Relaxed surfaces of Ba2Sb2Te5 (P21)

Miller indices refer to the conventional cell with roughly a = 9.2 Å, b = 4.7 Å, c = 29.6 Å, beta = 86.9°. A slab's termination, or an adsorbate's site, needn't be the most stable one. Unless it was free, the lattice is the bulk crystal's, which may come from another functional.

A (001) slab (8 Ba, 8 Sb and 20 Te atoms), relaxed in r2SCAN:
36
Lattice="4.9115 0 0 0 9.2706 0 0 0 45.6148" pbc="T T F"
Sb 1.264 5.107 8.709
Te 1.356 0.002 9.078
Te 3.553 6.878 9.116
Sb 3.33 1.704 10.155
Te 1.361 3.677 11.084
Ba 1.235 7.303 12.001
Te 3.671 0.663 12.735
Te 3.695 5.183 13.853
Ba 1.181 2.647 14.749
Te 1.25 8.361 15.308
Sb 4.038 6.705 16.167
Te 3.673 1.603 17.278
Te 1.127 5.071 17.644
Ba 1.208 8.758 18.797
Sb 4.067 3.651 19.144
Te 3.631 7.386 20.831
Te 1.038 2.404 20.952
Ba 1.169 5.687 22.525
Ba 3.625 0.777 23.09
Te 3.493 4.06 24.663
Te 1.175 8.348 24.784
Sb 1.611 2.813 26.471
Ba 3.664 6.977 26.818
Te 3.583 1.393 27.971
Te 1.217 4.861 28.337
Sb 1.582 9.03 29.448
Te 3.706 7.374 30.307
Ba 3.637 3.817 30.866
Te 1.239 1.281 31.762
Te 1.215 5.8 32.88
Ba 3.691 8.432 33.614
Te 3.817 2.787 34.53
Sb 0.874 4.76 35.46
Te 3.812 6.462 36.537
Te 1.097 8.857 36.499
Sb 3.72 1.357 36.906

A (001) slab (8 Ba, 8 Sb and 20 Te atoms), relaxed in r2SCAN:
36
Lattice="4.9115 0 0 0 9.2706 0 0 0 46.6632" pbc="T T F"
Sb 3.756 1.934 8.501
Te 1.414 3.427 9.357
Te 3.676 9.031 10.031
Sb 3.461 5.098 11.096
Te 1.18 6.579 11.98
Ba 1.235 0.911 12.363
Te 3.661 3.449 13.319
Te 3.647 8.035 14.386
Ba 1.16 5.456 15.323
Te 1.254 1.89 15.782
Sb 4.033 0.275 16.689
Te 3.661 4.406 17.831
Te 1.113 7.887 18.166
Ba 1.203 2.285 19.309
Sb 4.063 6.463 19.682
Te 3.624 0.92 21.352
Te 1.036 5.212 21.482
Ba 1.162 8.495 23.053
Ba 3.617 3.583 23.61
Te 3.491 6.865 25.182
Te 1.168 1.887 25.312
Sb 1.607 5.614 26.982
Ba 3.658 0.521 27.354
Te 3.569 4.19 28.497
Te 1.205 7.671 28.833
Sb 1.578 2.532 29.974
Te 3.71 0.917 30.881
Ba 3.616 6.621 31.341
Te 1.192 4.042 32.277
Te 1.205 8.628 33.344
Ba 3.691 1.896 34.301
Te 3.636 5.498 34.684
Sb 1.005 6.979 35.567
Te 1.22 3.047 36.632
Te 3.87 8.65 37.307
Sb 1.3 0.872 38.163

A (102) slab (16 Ba, 16 Sb and 40 Te atoms), relaxed in r2SCAN with the first 44 atoms held:
72
Lattice="4.9115 0 0 0 34.1764 0 0 0 34.4484" pbc="T T F"
Te 1.217 29.648 12.357
Te 1.373 1.617 12.561
Te 1.232 10.802 12.989
Ba 1.189 26.126 12.959
Te 3.688 23.374 13.23
Ba 3.645 8.051 13.259
Te 3.829 32.559 13.658
Te 3.673 4.528 13.862
Ba 3.684 13.116 14.165
Te 1.194 15.555 14.447
Sb 3.348 1.056 14.575
Te 3.682 28.052 14.861
Ba 3.644 17.84 15.175
Te 1.06 20.485 15.637
Sb 0.851 4.453 15.738
Ba 1.284 30.647 15.839
Sb 4.084 22.659 15.903
Te 1.239 7.221 15.982
Te 3.719 10.202 16.13
Te 1.418 0.114 16.463
Te 1.139 24.654 16.469
Sb 1.602 11.748 17.179
Sb 4.058 26.696 17.269
Te 3.874 4.154 17.985
Te 3.595 13.791 17.979
Te 1.263 28.242 18.319
Sb 1.628 15.785 18.545
Te 3.695 31.224 18.466
Ba 3.74 7.798 18.609
Sb 3.307 33.991 18.71
Te 3.516 17.959 18.811
Ba 1.188 20.605 19.274
Te 1.226 10.392 19.587
Sb 0.892 3.212 19.873
Te 3.65 22.889 20.002
Ba 1.228 25.328 20.284
Te 1.217 33.916 20.586
Te 1.373 5.886 20.791
Te 1.232 15.07 21.219
Ba 1.189 30.394 21.189
Ba 3.645 12.319 21.489
Te 3.688 27.642 21.459
Te 3.829 2.651 21.887
Te 3.673 8.796 22.092
Te 3.779 5.664 7.725
Sb 1.778 7.233 8.793
Te 3.855 0.092 9.645
Te 3.66 9.414 9.803
Sb 1.752 11.426 10.311
Ba 3.776 3.622 10.507
Te 3.642 26.439 10.5
Te 3.529 13.737 10.686
Sb 3.653 29.16 10.737
Ba 1.093 16.147 11.133
Te 1.299 6.061 11.32
Sb 0.836 33.296 11.383
Te 3.583 18.649 11.712
Ba 1.153 20.978 12.276
Ba 3.609 17.466 22.173
Te 1.127 19.795 22.737
Sb 3.292 5.148 23.066
Te 3.755 32.383 23.128
Ba 3.549 22.297 23.315
Sb 1.197 9.284 23.711
Te 1.073 24.708 23.763
Ba 1.32 0.646 23.941
Te 1.186 12.006 23.949
Sb 4.208 27.018 24.138
Te 1.204 29.031 24.645
Te 1.399 4.176 24.804
Sb 4.233 31.211 25.655
Te 1.323 32.78 26.724

A (101) slab (16 Ba, 16 Sb and 40 Te atoms), relaxed in r2SCAN with the first 54 atoms held:
72
Lattice="4.9115 0 0 0 31.0199 0 0 0 38.0955" pbc="T T F"
Te 3.516 13.871 12.544
Sb 3.348 0.629 13.042
Ba 1.284 26.893 13.044
Te 3.673 4.166 13.275
Sb 4.058 22.704 13.375
Ba 3.645 7.722 13.629
Ba 1.188 16.299 13.691
Te 1.232 10.447 14.098
Te 1.418 30.24 14.612
Te 1.263 23.917 14.797
Te 3.65 18.309 14.999
Sb 0.851 3.596 15.064
Te 3.695 26.752 15.73
Ba 3.684 12.366 15.846
Ba 1.228 20.585 15.918
Te 1.239 6.2 16.034
Sb 3.307 29.356 16.7
Te 1.194 14.643 16.765
Te 3.719 9.035 16.967
Te 3.874 2.712 17.152
Te 3.688 22.505 17.666
Ba 3.644 16.653 18.073
Ba 1.189 25.229 18.135
Sb 1.602 10.248 18.389
Te 1.217 28.785 18.489
Sb 0.892 1.303 18.722
Ba 3.74 6.059 18.72
Te 1.06 19.081 19.22
Te 3.595 12.004 19.703
Sb 4.084 21.106 20.053
Te 1.373 3.637 20.316
Te 1.226 8.301 20.351
Te 3.829 0.227 20.515
Te 3.682 26.582 20.48
Sb 1.628 13.778 20.778
Te 1.139 22.879 21.128
Te 3.516 15.803 21.611
Sb 3.348 2.561 22.109
Ba 1.284 28.825 22.111
Te 3.673 6.098 22.342
Sb 4.058 24.636 22.442
Ba 3.645 9.654 22.696
Ba 1.188 18.231 22.758
Te 1.232 12.379 23.165
Te 1.418 1.152 23.679
Te 1.263 25.848 23.864
Sb 0.851 5.528 24.131
Te 3.65 20.241 24.066
Te 3.695 28.684 24.797
Ba 3.684 14.298 24.913
Ba 1.228 22.517 24.985
Te 1.239 8.131 25.101
Sb 3.307 0.267 25.767
Te 1.194 16.575 25.832
Te 3.734 6.954 7.641
Te 3.835 1.167 8.038
Sb 1.764 8.181 9.123
Sb 0.829 30.78 9.422
Ba 3.733 4.279 9.793
Te 3.63 9.96 10.655
Te 1.27 6.364 11.239
Te 1.341 1.787 11.315
Te 3.864 29.356 11.381
Te 3.834 24.639 11.485
Sb 1.724 11.789 11.679
Te 3.707 24.535 26.631
Ba 3.587 18.871 27.132
Ba 1.214 27.172 27.079
Te 1.322 30.745 27.619
Te 1.119 21.061 28.142
Sb 4.332 23.367 29.12
Te 1.377 25.108 29.986
